Relaxed structures: Cmc21 Rb2S3(010) on Ibam Na3AgO2(001)

2 cells of Rb2S3(010) on 2 of Na3AgO2(001), with [101] along [010]; the film is strained by +2.2% and −0.2% in the plane and −0.9% along its normal. The learned potential PET-MAD placed the film on the substrate, for up to three pairs of terminations. DFT then relaxed up to 6 Å on each side of the interface, with the rest of the substrate held and the rest of the film rigid, and the same atoms of each slab alone.

The interface (32 Ag, 96 Na, 64 O, 32 Rb and 48 S atoms), relaxed in r2SCAN+rVV10:
272
Lattice="0 10.7751 0 -10.795 0 0 0 0 57.6" pbc="T T F"
Na -8.101 5.378 7.282
Na -2.703 5.378 7.282
Na -5.909 2.129 7.419
Na -0.512 2.129 7.419
Na -10.286 8.637 7.419
Na -4.889 8.637 7.419
Ag -5.398 5.383 8.449
Ag -0.001 5.383 8.449
Ag -8.097 10.773 8.41
Ag -2.7 10.773 8.41
O -6.842 3.946 8.499
O -1.445 3.946 8.499
O -9.355 6.82 8.497
O -3.957 6.82 8.497
O -9.575 1.415 8.582
O -4.177 1.415 8.582
O -6.618 9.36 8.583
O -1.221 9.36 8.583
Na -8.08 2.579 9.838
Na -2.682 2.579 9.838
Na -8.111 8.188 9.834
Na -2.713 8.188 9.834
Na -5.397 -0.001 9.92
Na 0.001 -0.001 9.92
Na -10.736 2.81 10.021
Na -5.338 2.81 10.021
Na -8.095 5.384 10.027
Na -2.698 5.384 10.027
Na -5.456 7.962 10.022
Na -0.058 7.962 10.022
O -6.62 1.472 11.39
O -1.222 1.472 11.39
O -9.296 3.943 11.408
O -3.899 3.943 11.408
Ag -5.398 5.388 11.412
Ag 0 5.388 11.412
O -6.897 6.83 11.409
O -1.5 6.83 11.409
O -9.574 9.299 11.389
O -4.176 9.299 11.389
Ag -8.096 10.772 11.376
Ag -2.698 10.772 11.376
Na -5.397 0 12.849
Na 0 0 12.849
Na -8.096 2.587 12.849
Na -2.699 2.587 12.849
Na -5.397 2.801 12.849
Na 0 2.801 12.849
Na -8.096 5.388 12.849
Na -2.699 5.388 12.849
Na -5.397 7.974 12.849
Na 0 7.974 12.849
Na -8.096 8.189 12.849
Na -2.699 8.189 12.849
Ag -8.096 0 14.307
Ag -2.699 0 14.307
O -9.583 1.462 14.307
O -4.186 1.462 14.307
O -6.884 3.925 14.307
O -1.487 3.925 14.307
Ag -5.397 5.388 14.307
Ag 0 5.388 14.307
O -9.308 6.85 14.307
O -3.911 6.85 14.307
O -6.609 9.313 14.307
O -1.212 9.313 14.307
Na -5.397 0 15.765
Na 0 0 15.765
Na -8.096 2.587 15.765
Na -2.699 2.587 15.765
Na -5.397 2.801 15.765
Na 0 2.801 15.765
Na -8.096 5.388 15.765
Na -2.699 5.388 15.765
Na -5.397 7.974 15.765
Na 0 7.974 15.765
Na -8.096 8.189 15.765
Na -2.699 8.189 15.765
Ag -8.096 0 17.223
Ag -2.699 0 17.223
O -6.609 1.462 17.223
O -1.212 1.462 17.223
O -9.308 3.925 17.223
O -3.911 3.925 17.223
Ag -5.397 5.388 17.223
Ag 0 5.388 17.223
O -6.884 6.85 17.223
O -1.487 6.85 17.223
O -9.583 9.313 17.223
O -4.186 9.313 17.223
Na -5.397 0 18.681
Na 0 0 18.681
Na -8.096 2.587 18.681
Na -2.699 2.587 18.681
Na -5.397 2.801 18.681
Na 0 2.801 18.681
Na -8.096 5.388 18.681
Na -2.699 5.388 18.681
Na -5.397 7.974 18.681
Na 0 7.974 18.681
Na -8.096 8.189 18.681
Na -2.699 8.189 18.681
Ag -8.096 0 20.139
Ag -2.699 0 20.139
O -9.583 1.462 20.139
O -4.186 1.462 20.139
O -6.884 3.925 20.139
O -1.487 3.925 20.139
Ag -5.397 5.388 20.139
Ag 0 5.388 20.139
O -9.308 6.85 20.139
O -3.911 6.85 20.139
O -6.609 9.313 20.139
O -1.212 9.313 20.139
Na -5.397 0 21.597
Na 0 0 21.597
Na -8.096 2.587 21.597
Na -2.699 2.587 21.597
Na -5.397 2.801 21.597
Na 0 2.801 21.597
Na -8.096 5.388 21.597
Na -2.699 5.388 21.597
Na -5.397 7.974 21.597
Na 0 7.974 21.597
Na -8.096 8.189 21.597
Na -2.699 8.189 21.597
Ag -8.096 0 23.055
Ag -2.699 0 23.055
O -6.609 1.462 23.055
O -1.212 1.462 23.055
O -9.308 3.925 23.055
O -3.911 3.925 23.055
Ag -5.397 5.388 23.055
Ag 0 5.388 23.055
O -6.884 6.85 23.055
O -1.487 6.85 23.055
O -9.583 9.313 23.055
O -4.186 9.313 23.055
Na -5.397 0 24.513
Na 0 0 24.513
Na -8.096 2.587 24.513
Na -2.699 2.587 24.513
Na -5.397 2.801 24.513
Na 0 2.801 24.513
Na -8.096 5.388 24.513
Na -2.699 5.388 24.513
Na -5.397 7.974 24.513
Na 0 7.974 24.513
Na -8.096 8.189 24.513
Na -2.699 8.189 24.513
Ag -2.748 10.756 25.949
Ag -8.091 0.015 25.981
O -4.243 1.443 25.99
O -9.566 1.486 25.973
O -6.857 3.912 25.972
O -1.475 3.945 25.971
Ag -5.347 5.346 25.962
Ag -0.007 5.422 25.959
O -3.881 6.829 25.959
O -9.318 6.886 25.994
O -6.619 9.325 25.991
O -1.228 9.317 25.955
Na -0.02 0.024 27.301
Na -2.777 2.603 27.3
Na -8.045 5.416 27.296
Na -5.342 7.969 27.324
Na -8.094 2.619 27.423
Na -2.663 8.164 27.407
Na -5.47 0.008 27.521
Na -10.781 2.841 27.492
Na -8.112 8.239 27.532
Na -2.655 5.388 27.55
Na -10.782 8.052 27.57
Na -5.413 2.788 27.653
O -1.345 1.39 28.589
O -6.761 6.787 28.661
Ag -10.758 5.471 28.824
Ag -2.813 10.738 28.808
O -9.236 4.086 28.88
Ag -5.258 5.377 28.855
O -1.447 6.856 28.888
O -9.647 9.494 28.919
Ag -8.137 0.051 28.985
O -6.727 1.503 29.003
O -3.819 3.906 28.979
O -4.231 9.248 28.961
Na -2.073 2.904 29.96
Na -8.003 5.641 30.032
Na -0.217 0.228 30.072
Na -5.872 8.197 30.072
Na -8.248 2.657 30.33
Na -2.757 7.991 30.271
Rb -5.219 0.433 31.08
Rb -9.512 8.89 31.589
Rb -4.481 4.081 31.713
Rb -0.149 5.131 31.829
S -10.551 1.854 32.32
S -1.992 10.141 32.341
S -5.13 7.189 32.517
S -1.797 1.428 32.6
S -7.572 4.785 32.581
S -7.17 6.843 32.77
S -7.223 1.534 33.704
S -1.885 6.917 33.796
S -7.566 10.273 34.022
S -5.217 1.923 34.176
S -2.291 4.898 34.203
S -10.66 7.241 34.257
Rb -4.324 9.469 34.706
Rb -9.755 3.909 34.833
Rb -0.082 10.59 35.037
Rb -5.537 5.196 35.233
Rb -2.854 2.504 36.572
Rb -8.252 7.891 36.572
Rb -7.035 1.302 36.945
Rb -1.637 6.69 36.945
S -10.297 2.175 37.527
S -7.962 4.581 37.527
S -4.9 7.563 37.527
S -2.565 9.969 37.527
S -9.964 4.188 37.974
S -4.566 9.575 37.974
S -4.564 4.189 38.877
S -9.961 9.576 38.877
S -4.899 2.177 39.324
S -2.562 4.583 39.322
S -10.296 7.565 39.324
S -7.96 9.971 39.322
Rb -1.638 1.301 39.906
Rb -7.035 6.689 39.906
Rb -8.252 2.505 40.277
Rb -2.854 7.893 40.277
Rb -0.155 5.198 41.712
Rb -5.553 10.585 41.712
Rb -4.336 3.996 42.084
Rb -9.733 9.383 42.084
S -10.661 1.887 42.666
S -7.598 4.869 42.667
S -5.263 7.275 42.666
S -2.201 10.257 42.667
S -1.867 1.494 43.114
S -7.265 6.882 43.114
S -7.263 1.495 44.016
S -1.865 6.883 44.016
S -5.261 1.889 44.461
S -2.2 4.871 44.464
S -10.658 7.277 44.461
S -7.598 10.259 44.464
Rb -9.734 3.995 45.045
Rb -4.337 9.383 45.045
Rb -5.553 5.199 45.416
Rb -0.156 10.586 45.416
Rb -2.905 2.546 46.842
Rb -8.302 7.934 46.842
Rb -7.003 1.249 47.199
Rb -1.606 6.636 47.199
S -10.335 2.197 47.839
S -7.937 4.582 47.837
S -4.938 7.584 47.839
S -2.539 9.97 47.837
S -9.951 4.209 48.289
S -4.553 9.597 48.289
S -4.575 4.226 49.196
S -9.973 9.614 49.196
S -4.939 2.218 49.625
S -2.569 4.587 49.635
S -10.337 7.605 49.625
S -7.966 9.975 49.635
Rb -1.771 1.416 50.164
Rb -7.168 6.804 50.164
Rb -8.133 2.384 50.369
Rb -2.735 7.772 50.369

The strained slab of Cmc21 Rb2S3(010) alone (32 Rb and 48 S atoms), relaxed in r2SCAN+rVV10:
80
Lattice="0 10.7751 0 -10.795 0 0 0 0 32" pbc="T T F"
Rb -0.048 5.1 6.651
Rb -5.447 10.488 6.651
Rb -4.479 4.13 6.832
Rb -9.874 9.515 6.833
S -10.669 1.901 7.366
S -7.642 4.928 7.375
S -5.273 7.289 7.368
S -2.244 10.316 7.372
S -1.893 1.559 7.79
S -7.291 6.946 7.795
S -7.278 1.545 8.732
S -1.881 6.932 8.731
S -5.256 1.905 9.169
S -2.247 4.911 9.167
S -10.654 7.293 9.169
S -7.645 10.299 9.168
Rb -9.713 3.961 9.79
Rb -4.314 9.348 9.79
Rb -5.617 5.263 10.132
Rb -0.223 10.654 10.129
Rb -2.862 2.521 11.578
Rb -8.26 7.908 11.578
Rb -7.043 1.319 11.951
Rb -1.645 6.706 11.951
S -10.305 2.192 12.534
S -7.97 4.598 12.533
S -4.908 7.58 12.534
S -2.573 9.986 12.533
S -9.972 4.205 12.98
S -4.574 9.592 12.98
S -4.572 4.206 13.883
S -9.969 9.593 13.883
S -4.907 2.194 14.331
S -2.57 4.6 14.328
S -10.304 7.582 14.331
S -7.968 9.988 14.328
Rb -1.646 1.318 14.912
Rb -7.043 6.705 14.912
Rb -8.26 2.522 15.283
Rb -2.862 7.909 15.283
Rb -0.163 5.214 16.718
Rb -5.561 10.602 16.718
Rb -4.344 4.013 17.09
Rb -9.741 9.4 17.09
S -10.669 1.904 17.673
S -7.606 4.886 17.673
S -5.271 7.292 17.673
S -2.209 10.273 17.673
S -1.875 1.511 18.12
S -7.273 6.899 18.12
S -7.271 1.512 19.022
S -1.873 6.899 19.022
S -5.269 1.906 19.467
S -2.208 4.888 19.47
S -10.666 7.294 19.467
S -7.606 10.275 19.47
Rb -9.742 4.012 20.052
Rb -4.345 9.399 20.052
Rb -5.561 5.216 20.422
Rb -0.164 10.603 20.422
Rb -2.913 2.563 21.848
Rb -8.31 7.951 21.848
Rb -7.011 1.265 22.205
Rb -1.614 6.653 22.205
S -10.344 2.214 22.846
S -7.945 4.599 22.844
S -4.946 7.601 22.846
S -2.547 9.986 22.844
S -9.959 4.226 23.295
S -4.561 9.613 23.295
S -4.583 4.243 24.203
S -9.981 9.63 24.203
S -4.947 2.234 24.631
S -2.577 4.604 24.642
S -10.345 7.622 24.631
S -7.974 9.991 24.642
Rb -1.779 1.433 25.17
Rb -7.176 6.821 25.17
Rb -8.14 2.401 25.375
Rb -2.743 7.788 25.375

The interface (32 Ag, 96 Na, 64 O, 32 Rb and 48 S atoms), relaxed in r2SCAN+rVV10:
272
Lattice="0 10.7751 0 -10.795 0 0 0 0 57.6" pbc="T T F"
Na -8.101 5.378 6.634
Na -2.703 5.378 6.634
Na -5.909 2.129 6.772
Na -0.512 2.129 6.772
Na -10.286 8.637 6.771
Na -4.889 8.637 6.771
Ag -5.398 5.383 7.801
Ag -0.001 5.383 7.801
O -9.355 6.82 7.849
O -3.957 6.82 7.849
Ag -8.097 10.773 7.762
Ag -2.7 10.773 7.762
O -9.575 1.415 7.934
O -4.177 1.415 7.934
O -6.842 3.946 7.851
O -1.445 3.946 7.851
O -6.618 9.36 7.936
O -1.221 9.36 7.936
Na -8.08 2.579 9.19
Na -2.682 2.579 9.19
Na -8.111 8.188 9.186
Na -2.713 8.188 9.186
Na -5.397 -0.001 9.272
Na 0.001 -0.001 9.272
Na -10.736 2.81 9.373
Na -5.338 2.81 9.373
Na -8.095 5.384 9.379
Na -2.698 5.384 9.379
Na -5.456 7.962 9.374
Na -0.058 7.962 9.374
O -6.62 1.472 10.742
O -1.222 1.472 10.742
O -9.574 9.299 10.741
O -4.176 9.299 10.741
Ag -8.096 10.772 10.728
Ag -2.698 10.772 10.728
O -9.296 3.943 10.76
O -3.899 3.943 10.76
Ag -5.398 5.388 10.764
Ag 0 5.388 10.764
O -6.897 6.83 10.761
O -1.5 6.83 10.761
Na -5.397 0 12.202
Na 0 0 12.202
Na -8.096 2.587 12.202
Na -2.699 2.587 12.202
Na -5.397 2.801 12.202
Na 0 2.801 12.202
Na -8.096 5.388 12.202
Na -2.699 5.388 12.202
Na -5.397 7.974 12.202
Na 0 7.974 12.202
Na -8.096 8.189 12.202
Na -2.699 8.189 12.202
Ag -8.096 0 13.659
Ag -2.699 0 13.659
O -9.583 1.462 13.659
O -4.186 1.462 13.659
O -6.884 3.925 13.659
O -1.487 3.925 13.659
Ag -5.397 5.388 13.659
Ag 0 5.388 13.659
O -9.308 6.85 13.659
O -3.911 6.85 13.659
O -6.609 9.313 13.659
O -1.212 9.313 13.659
Na -5.397 0 15.118
Na 0 0 15.118
Na -8.096 2.587 15.118
Na -2.699 2.587 15.118
Na -5.397 2.801 15.118
Na 0 2.801 15.118
Na -8.096 5.388 15.118
Na -2.699 5.388 15.118
Na -5.397 7.974 15.118
Na 0 7.974 15.118
Na -8.096 8.189 15.118
Na -2.699 8.189 15.118
Ag -8.096 0 16.576
Ag -2.699 0 16.576
O -6.609 1.462 16.576
O -1.212 1.462 16.576
O -9.308 3.925 16.576
O -3.911 3.925 16.576
Ag -5.397 5.388 16.576
Ag 0 5.388 16.576
O -6.884 6.85 16.576
O -1.487 6.85 16.576
O -9.583 9.313 16.576
O -4.186 9.313 16.576
Na -5.397 0 18.034
Na 0 0 18.034
Na -8.096 2.587 18.034
Na -2.699 2.587 18.034
Na -5.397 2.801 18.034
Na 0 2.801 18.034
Na -8.096 5.388 18.034
Na -2.699 5.388 18.034
Na -5.397 7.974 18.034
Na 0 7.974 18.034
Na -8.096 8.189 18.034
Na -2.699 8.189 18.034
Ag -8.096 0 19.491
Ag -2.699 0 19.491
O -9.583 1.462 19.491
O -4.186 1.462 19.491
O -6.884 3.925 19.491
O -1.487 3.925 19.491
Ag -5.397 5.388 19.491
Ag 0 5.388 19.491
O -9.308 6.85 19.491
O -3.911 6.85 19.491
O -6.609 9.313 19.491
O -1.212 9.313 19.491
Na -5.397 0 20.949
Na 0 0 20.949
Na -8.096 2.587 20.949
Na -2.699 2.587 20.949
Na -5.397 2.801 20.949
Na 0 2.801 20.949
Na -8.096 5.388 20.949
Na -2.699 5.388 20.949
Na -5.397 7.974 20.949
Na 0 7.974 20.949
Na -8.096 8.189 20.949
Na -2.699 8.189 20.949
Ag -8.096 0 22.407
Ag -2.699 0 22.407
O -6.609 1.462 22.407
O -1.212 1.462 22.407
O -9.308 3.925 22.407
O -3.911 3.925 22.407
Ag -5.397 5.388 22.407
Ag 0 5.388 22.407
O -6.884 6.85 22.407
O -1.487 6.85 22.407
O -9.583 9.313 22.407
O -4.186 9.313 22.407
Na -5.397 0 23.865
Na 0 0 23.865
Na -8.096 2.587 23.865
Na -2.699 2.587 23.865
Na -5.397 2.801 23.865
Na 0 2.801 23.865
Na -8.096 5.388 23.865
Na -2.699 5.388 23.865
Na -5.397 7.974 23.865
Na 0 7.974 23.865
Na -8.096 8.189 23.865
Na -2.699 8.189 23.865
O -9.587 1.447 25.298
O -4.212 1.439 25.318
O -6.879 3.921 25.345
O -1.476 3.933 25.321
O -6.589 9.315 25.335
O -1.226 9.307 25.319
Ag -8.086 10.772 25.313
Ag -2.718 10.763 25.294
Ag -10.787 5.391 25.35
Ag -5.398 5.394 25.362
O -9.305 6.859 25.35
O -3.921 6.865 25.375
Na -10.78 0.004 26.648
Na -8.175 2.567 26.738
Na -2.742 2.608 26.651
Na -8.02 8.196 26.723
Na -2.695 8.19 26.739
Na -5.433 10.752 26.727
Na -8.096 5.386 26.842
Na -0.015 7.949 26.838
Na -5.439 2.786 26.867
Na -0.025 2.82 26.881
Na -2.665 5.423 26.914
Na -5.387 7.949 27.004
O -3.91 3.939 28.107
O -9.356 3.979 28.144
O -9.531 9.349 28.079
Ag -2.704 0.046 28.181
O -1.237 1.429 28.17
O -6.707 1.473 28.265
Ag -5.398 5.324 28.3
O -6.905 6.767 28.329
O -4.176 9.415 28.311
Ag -8.082 10.759 28.304
Ag -0.036 5.351 28.385
O -1.443 6.85 28.351
Na -8.972 7.464 29.202
Na -2.457 2.91 29.368
Na -7.652 3.308 29.376
Na -0.036 10.676 29.361
Na -5.156 0.453 29.476
Na -2.587 8.302 29.487
Rb -6.13 7.123 30.851
S -5.016 3.421 31.062
S -10.04 9.248 31.621
Rb -1.624 6.016 31.739
S -4.118 1.639 31.839
S -1.316 9.395 31.871
S -6.827 3.869 32.014
S -9.327 7.332 31.955
Rb -7.419 0.653 32.283
Rb -0.946 1.713 33.101
Rb -8.841 4.865 34.249
Rb -3.634 10.036 34.264
Rb -4.723 3.588 34.457
Rb -10.111 8.882 34.68
S -1.374 4.386 34.885
S -3.767 6.757 34.902
S -9.174 1.437 35.08
S -6.863 9.794 35.134
S -1.772 6.387 35.358
S -7.174 1.039 35.551
S -1.776 1.024 36.469
S -7.154 6.427 36.516
S -3.777 1.417 36.92
S -6.838 4.398 36.922
S -9.175 6.804 36.92
S -1.44 9.786 36.922
Rb -10.099 3.522 37.504
Rb -4.701 8.91 37.504
Rb -3.485 4.726 37.875
Rb -8.882 10.114 37.875
Rb -6.184 2.031 39.309
Rb -0.786 7.419 39.309
Rb -2.003 0.829 39.682
Rb -7.401 6.217 39.682
S -9.536 1.702 40.265
S -1.076 4.108 40.264
S -4.138 7.09 40.265
S -6.473 9.496 40.264
S -9.869 3.715 40.711
S -4.472 9.103 40.711
S -4.474 3.716 41.614
S -9.872 9.104 41.614
S -4.139 1.705 42.062
S -6.476 4.111 42.059
S -9.537 7.092 42.062
S -1.078 9.498 42.059
Rb -7.4 0.829 42.643
Rb -2.002 6.216 42.643
Rb -0.786 2.032 43.014
Rb -6.184 7.42 43.014
Rb -8.883 4.725 44.449
Rb -3.485 10.113 44.449
Rb -4.702 3.523 44.821
Rb -10.1 8.911 44.821
S -9.172 1.415 45.404
S -1.44 4.396 45.404
S -3.775 6.802 45.404
S -6.837 9.784 45.404
S -7.171 1.021 45.851
S -1.773 6.409 45.851
S -1.813 1.014 46.847
S -7.21 6.402 46.847
S -3.819 1.395 47.303
S -6.826 4.396 47.308
S -9.216 6.783 47.303
S -1.429 9.784 47.308
Rb -10.117 3.499 47.75
Rb -4.719 8.886 47.75
Rb -3.512 4.708 48.058
Rb -8.909 10.096 48.058
Rb -6.412 1.812 49.419
Rb -1.014 7.2 49.419
Rb -1.968 0.856 50.139
Rb -7.366 6.243 50.139
S -9.562 1.641 50.395
S -1.188 4.056 50.397
S -4.165 7.029 50.395
S -6.585 9.444 50.397
S -10.038 3.588 50.951
S -4.64 8.976 50.951

The strained slab of Cmc21 Rb2S3(010) alone (32 Rb and 48 S atoms), relaxed in r2SCAN+rVV10:
80
Lattice="0 10.7751 0 -10.795 0 0 0 0 33.6" pbc="T T F"
S -4.693 3.535 7.003
S -10.084 8.932 7.005
S -4.164 1.612 7.63
S -6.62 4.026 7.645
S -9.551 7.008 7.627
S -1.218 9.414 7.648
Rb -7.357 0.832 7.79
Rb -1.945 6.219 7.79
Rb -0.993 1.798 8.509
Rb -6.381 7.188 8.499
Rb -8.915 4.698 9.885
Rb -3.518 10.082 9.887
Rb -4.701 3.504 10.202
Rb -10.096 8.893 10.204
S -9.202 1.377 10.675
S -1.424 4.38 10.673
S -3.803 6.763 10.674
S -6.823 9.767 10.675
S -7.193 1.002 11.121
S -1.795 6.389 11.121
S -1.767 1.005 12.111
S -7.165 6.393 12.112
S -3.773 1.395 12.558
S -6.833 4.376 12.56
S -9.17 6.782 12.558
S -1.436 9.764 12.56
Rb -10.094 3.5 13.142
Rb -4.697 8.888 13.142
Rb -3.48 4.704 13.513
Rb -8.878 10.091 13.513
Rb -6.179 2.009 14.947
Rb -0.782 7.397 14.947
Rb -1.999 0.807 15.32
Rb -7.396 6.195 15.32
S -9.531 1.68 15.903
S -1.071 4.086 15.902
S -4.134 7.068 15.903
S -6.469 9.474 15.902
S -9.865 3.693 16.349
S -4.467 9.081 16.349
S -4.47 3.694 17.252
S -9.867 9.082 17.252
S -4.135 1.682 17.7
S -6.471 4.088 17.697
S -9.532 7.07 17.7
S -1.074 9.476 17.697
Rb -7.395 0.806 18.281
Rb -1.998 6.194 18.281
Rb -0.781 2.01 18.652
Rb -6.179 7.398 18.652
Rb -8.878 4.703 20.087
Rb -3.481 10.09 20.087
Rb -4.698 3.501 20.459
Rb -10.095 8.888 20.459
S -9.167 1.392 21.042
S -1.435 4.374 21.042
S -3.77 6.78 21.042
S -6.832 9.762 21.042
S -7.166 0.999 21.489
S -1.768 6.387 21.489
S -1.808 0.992 22.485
S -7.205 6.38 22.485
S -3.814 1.373 22.941
S -6.822 4.374 22.946
S -9.212 6.761 22.941
S -1.424 9.762 22.946
Rb -10.112 3.477 23.388
Rb -4.715 8.864 23.388
Rb -3.507 4.686 23.696
Rb -8.905 10.074 23.696
Rb -6.407 1.79 25.057
Rb -1.009 7.178 25.057
Rb -1.964 0.834 25.777
Rb -7.361 6.221 25.777
S -9.557 1.619 26.033
S -1.183 4.034 26.035
S -4.16 7.006 26.033
S -6.581 9.421 26.035
S -10.033 3.566 26.589
S -4.636 8.954 26.589
